Relaxed structures from a DFT study of a vacancy of Si in HfSiO4 (I41/amd)

They can include metastable forms and reference structures, such as a clean host or a free molecule. Learned potentials proposed many of the starting structures, and made any amorphous part.

A periodic cell (Hf30O120Si29, charge -1, net moment 1 μB), relaxed in HSEsol:
179
Lattice="9.8199 3.2733 8.8908 3.2733 -9.8199 -8.8908 -3.2733 9.8199 -8.8908" pbc="T T T"
O 0 1.201 -15.896
Si 0.005 0.004 -14.811
O 1.222 -3.253 -14.395
O 1.205 0.005 -13.732
Si 0.001 3.277 -13.351
Hf 3.282 0.024 -13.335
O 3.272 -2.054 -12.928
O 3.273 2.06 -12.917
O -0.01 2.077 -12.259
O -0.004 4.483 -12.27
Si 3.272 -3.258 -11.855
Si 3.299 3.278 -11.867
O 2.046 0.01 -11.422
O 4.468 -0.009 -11.434
O -2.063 6.556 -11.439
O 2.06 -3.259 -10.784
O 4.475 -3.268 -10.782
O 2.081 3.262 -10.789
O 4.493 3.336 -10.778
Si 3.272 -6.542 -10.383
Si 3.266 0.003 -10.366
Hf 6.553 3.089 -10.385
Hf 0.009 3.277 -10.377
O 0.01 5.342 -9.968
O 6.55 -1.248 -9.943
O -0.045 1.215 -9.93
O 6.553 1.149 -9.811
O 3.293 -7.752 -9.317
O 3.247 -5.332 -9.317
O 3.263 -1.204 -9.291
O 3.295 1.21 -9.292
O 3.259 5.352 -9.313
Hf 3.282 -3.273 -8.892
Hf 3.286 3.287 -8.904
Si 0.007 6.548 -8.892
Si 6.555 -0.101 -8.826
O 1.207 -3.262 -8.481
O 5.335 -3.272 -8.479
O 7.767 3.248 -8.46
O 1.217 3.279 -8.487
O 5.335 3.252 -8.463
O 5.299 -6.534 -7.86
O 5.342 -0.08 -7.769
O 7.767 -0.075 -7.765
O 1.201 0.012 -7.819
O -1.198 6.544 -7.815
O 1.217 6.551 -7.824
Hf 3.282 -6.552 -7.407
Si 6.551 -3.278 -7.417
Hf 3.281 -0.001 -7.41
Si 6.551 3.245 -7.404
Si 0.011 3.287 -7.413
Hf 3.284 6.561 -7.426
O 3.249 -4.479 -7.007
O 3.266 -2.068 -6.997
O 3.275 2.064 -6.998
O 9.83 2.063 -6.985
O 3.281 4.487 -7.014
O 6.54 -4.474 -6.341
O 6.57 -2.082 -6.322
O 6.553 2.041 -6.327
O 0.019 2.085 -6.333
O 0.015 4.494 -6.339
O 6.548 4.456 -6.332
O 0.003 8.609 -6.344
Hf 6.65 -6.551 -5.955
Hf 6.551 6.524 -5.962
Si 3.262 -3.277 -5.928
Hf 0.064 0.006 -5.92
Hf 6.558 -0.017 -5.897
Si 3.288 3.281 -5.941
Hf 0.019 6.56 -5.925
O 4.492 6.56 -5.553
O 4.463 -6.546 -5.533
O 2.099 -0.013 -5.531
O 4.498 -0.005 -5.503
O 8.625 0.026 -5.488
O 8.597 6.544 -5.527
O 2.079 6.556 -5.531
O 2.058 -3.273 -4.851
O 4.472 -3.272 -4.858
O 2.081 3.293 -4.867
O 4.492 3.269 -4.866
O 2.06 9.835 -4.855
O 8.644 -3.302 -4.815
O 8.614 3.278 -4.847
Hf 6.538 -3.295 -4.457
Hf 0.027 3.284 -4.454
Si 3.291 6.574 -4.46
Si 3.291 -0.003 -4.441
Si 9.837 0.057 -4.437
Hf 6.55 3.27 -4.433
O 6.546 -5.325 -4.031
O 6.564 -1.215 -4.026
O 0.121 1.223 -4.044
O 6.552 1.203 -4.018
O 6.546 5.341 -4.048
O 0.001 5.352 -4.037
O 6.551 7.754 -4.049
O 3.274 -1.21 -3.372
O 9.83 -1.154 -3.353
O 3.274 1.209 -3.384
O 3.295 5.344 -3.41
O 3.285 7.761 -3.38
O 9.83 1.238 -3.345
Hf 3.272 -3.276 -2.965
Hf 9.831 -3.131 -2.993
Hf 3.274 3.284 -2.985
Si 6.555 6.55 -2.974
Si 6.55 -0.007 -2.95
Hf 9.808 3.299 -2.942
Hf 3.267 9.944 -2.945
O 5.345 -3.261 -2.563
O 7.767 -3.258 -2.561
O 11.885 -3.282 -2.576
O 1.199 3.301 -2.574
O 5.332 3.277 -2.551
O 7.74 3.281 -2.548
O 5.348 9.818 -2.542
O 1.198 -0.031 -1.898
O 5.335 -0.011 -1.891
O 7.764 -0.008 -1.884
O 5.35 6.548 -1.9
O 7.763 6.556 -1.899
Si 6.552 -3.259 -1.49
Hf 3.262 0.002 -1.488
Si 6.534 3.278 -1.459
Hf 3.281 6.557 -1.52
Si 6.55 9.82 -1.472
Hf 9.82 0.034 -1.446
O 9.827 -4.515 -1.273
O 3.276 -2.067 -1.074
O 9.835 -2.084 -1.09
O 3.212 2.066 -1.117
O 3.219 4.489 -1.126
O 9.777 2.083 -1.036
O 6.556 -2.055 -0.412
O 6.537 2.052 -0.422
O 6.542 4.5 -0.416
O 6.561 8.614 -0.399
O 6.534 11.026 -0.395
Si 9.829 -3.367 -0.086
Si 3.207 3.282 -0.056
Hf 13.09 -6.539 -0.004
Hf 6.546 0.027 0.015
Si 9.762 3.286 0.049
Hf 6.55 6.537 -0.003
O 2.064 -0.012 0.398
O 4.476 0.012 0.405
O 8.622 -0.009 0.411
O 4.482 6.539 0.4
O 8.621 6.573 0.409
O 4.445 3.281 0.944
O 8.623 -3.354 0.999
O 11.024 -3.361 1.01
O 8.596 3.267 1.172
Si 3.267 -0.002 1.477
Si 9.823 -0.005 1.49
Hf 6.557 9.823 1.491
Hf 6.41 3.29 1.606
O 6.549 -1.195 1.9
O 6.595 1.209 1.893
O 6.568 5.378 1.876
O 6.537 7.775 1.918
O 9.822 -1.228 2.537
O 3.246 1.196 2.546
O 9.828 1.2 2.566
Si 6.549 0.021 2.98
Si 6.554 6.551 2.967
O 5.272 3.269 3.207
O 7.784 3.532 3.436
O 7.761 0.015 4.044
O 7.759 6.606 4.05
Hf 9.804 -0.001 4.459
O 7.375 4.053 4.547
O 9.789 2.085 4.844
O 6.535 2.061 5.736
Si 9.802 3.293 5.919
O 8.618 3.337 7.015

A periodic cell (Hf30O120Si29, charge -4), relaxed in HSEsol:
179
Lattice="9.8199 3.2733 8.8908 3.2733 -9.8199 -8.8908 -3.2733 9.8199 -8.8908" pbc="T T T"
O -0.02 1.223 -15.827
O 1.171 -3.294 -14.413
O 1.185 0.002 -13.727
Hf 3.268 -0.099 -13.358
Si -0.006 3.273 -13.369
O 3.273 -1.979 -12.979
O 3.289 2.068 -12.931
O -0.013 2.073 -12.263
O 0 4.475 -12.261
Hf 0.008 0.003 -11.853
Si 3.279 3.259 -11.86
O 2.072 -6.168 -11.538
O 2.05 0.028 -11.429
O 4.493 0.022 -11.436
O -2.07 6.555 -11.444
Si 3.273 -4.91 -11.113
O 2.069 3.265 -10.782
O 4.484 3.263 -10.779
O 2.073 -3.651 -10.687
O 4.473 -3.653 -10.687
Si 3.273 -0.021 -10.389
Hf -0.01 3.283 -10.383
Hf 6.562 3.279 -10.369
O 6.522 -1.212 -9.966
O -0.012 1.214 -9.952
O 6.547 1.204 -9.959
O -0.001 5.344 -9.964
O 3.271 -5.286 -9.368
O 3.276 -1.222 -9.315
O 3.273 1.191 -9.307
O 3.295 5.327 -9.316
O 3.272 -7.842 -9.247
Hf 3.277 -9.722 -8.868
Hf 3.274 -3.309 -8.882
Si 0.001 -0.004 -8.891
Si 6.547 -0.009 -8.892
Hf 3.268 3.263 -8.902
Si 0.005 6.547 -8.857
O 1.201 3.287 -8.484
O 5.332 3.278 -8.481
O 7.735 3.261 -8.476
O 1.202 -3.203 -8.433
O 5.346 -3.216 -8.431
O 1.252 6.536 -7.858
O 5.374 -6.526 -7.813
O 1.208 -0.006 -7.817
O 5.34 -0.006 -7.817
O 7.75 -0.013 -7.816
O -1.237 6.54 -7.849
Hf 3.273 -6.592 -7.738
Si 6.562 -3.267 -7.388
Hf 3.275 -0.024 -7.421
Si -0.009 3.304 -7.402
Si 6.537 3.274 -7.404
Hf 3.249 6.538 -7.405
O 3.272 -4.488 -7.018
O 3.28 -2.05 -6.953
O 3.293 2.047 -7.027
O 9.814 2.064 -6.971
O 3.283 4.461 -7.011
O -0.008 2.049 -6.383
O 0.018 8.596 -6.399
O 6.566 -4.481 -6.324
O 6.566 -2.062 -6.312
O 6.53 2.063 -6.336
O 0 4.488 -6.317
O 6.541 4.478 -6.329
Hf 6.514 -6.569 -5.916
Si 3.281 -3.304 -5.933
Hf -0.002 0.024 -5.914
Hf 6.554 0.001 -5.921
Si 3.287 3.247 -5.945
Si 9.803 3.274 -5.908
Hf 6.57 6.555 -5.93
Hf 0 6.592 -5.597
O 4.509 -6.54 -5.486
O 2.065 0.006 -5.518
O 4.482 0.016 -5.512
O 8.594 0.032 -5.505
O 2.105 6.522 -5.523
O 4.499 6.575 -5.511
O 8.567 6.557 -5.478
O 2.071 -3.287 -4.851
O 8.611 -3.274 -4.867
O 2.071 3.202 -4.903
O 4.484 3.261 -4.872
O 2.084 9.832 -4.859
O 4.487 -3.294 -4.848
O 8.593 3.25 -4.833
Hf -0.002 3.308 -4.453
Hf 6.57 -3.281 -4.429
Si 3.271 0.003 -4.444
Si 9.808 0.008 -4.436
Hf 6.523 3.278 -4.428
Si 3.291 6.549 -4.437
O 6.56 -5.332 -4.016
O 6.546 -1.204 -4.031
O -0.004 1.222 -4.02
O 6.551 1.206 -4.031
O 0.001 5.285 -3.968
O 6.527 5.341 -4.028
O 6.524 7.766 -4.019
O 9.843 -5.335 -3.369
O 3.284 -1.215 -3.383
O 9.751 -1.205 -3.386
O 3.248 1.206 -3.371
O 9.852 1.206 -3.355
O 3.343 5.336 -3.386
O 3.242 7.752 -3.361
Hf 3.282 -3.283 -2.952
Hf 9.935 -3.242 -2.965
Si 6.567 0 -2.954
Hf 3.154 3.298 -2.961
Si 6.517 6.549 -2.957
Hf 3.257 9.814 -2.966
Si -0.001 0.02 -2.946
O 7.772 -3.271 -2.564
O 5.325 3.267 -2.563
O 1.199 3.651 -2.648
O 5.335 9.829 -2.556
O 5.351 -3.273 -2.547
O 7.749 3.273 -2.543
O 1.222 -0.028 -1.906
O 5.343 0 -1.901
O 7.767 0.006 -1.882
O 5.321 6.544 -1.88
O 7.742 6.546 -1.898
Si 6.575 -3.276 -1.488
Hf 3.265 -0.003 -1.482
Hf 9.938 -0.025 -1.483
Si 6.525 3.273 -1.49
Hf 3.157 6.515 -1.48
Si 6.54 9.834 -1.475
O 9.85 -4.479 -1.083
O 3.285 -2.073 -1.072
O 9.749 -2.063 -1.058
O 3.24 2.067 -1.09
O 9.844 2.067 -1.074
O 3.341 4.478 -1.058
O 6.565 -2.068 -0.416
O 6.541 2.067 -0.413
O 6.546 4.477 -0.414
O 6.532 8.606 -0.429
O 6.53 11.025 -0.404
Si 9.801 -3.276 -0.007
Hf 6.569 -0.005 -0.017
Si 3.284 3.265 -0.008
Hf 6.522 6.554 -0.015
O 2.087 -0.002 0.392
O 4.5 0.023 0.389
O 8.608 0.013 0.427
O 4.481 6.547 0.423
O 8.605 6.568 0.404
O 8.593 -3.302 1.066
O 10.987 -3.249 1.078
O 4.498 3.241 1.06
O 8.611 3.258 1.068
Si 3.29 -0.001 1.464
Si 9.806 0.026 1.5
Hf 6.539 3.272 1.477
Hf 6.579 9.842 1.472
O 6.552 -1.205 1.885
O 6.563 1.21 1.892
O 6.526 5.335 1.867
O 6.526 7.754 1.879
O 3.279 1.209 2.527
O 9.809 -1.188 2.567
O 9.799 1.226 2.583
Si 6.53 6.54 2.944
Si 6.555 -0.001 2.96
O 5.343 3.286 3.372
O 7.753 3.279 3.372
O 7.76 -0.005 4.037
O 7.747 6.489 3.987
Si 6.545 3.282 4.447
Hf 9.824 0.01 4.458
O 9.819 2.082 4.863
O 6.545 2.069 5.515
O 8.599 3.252 6.992
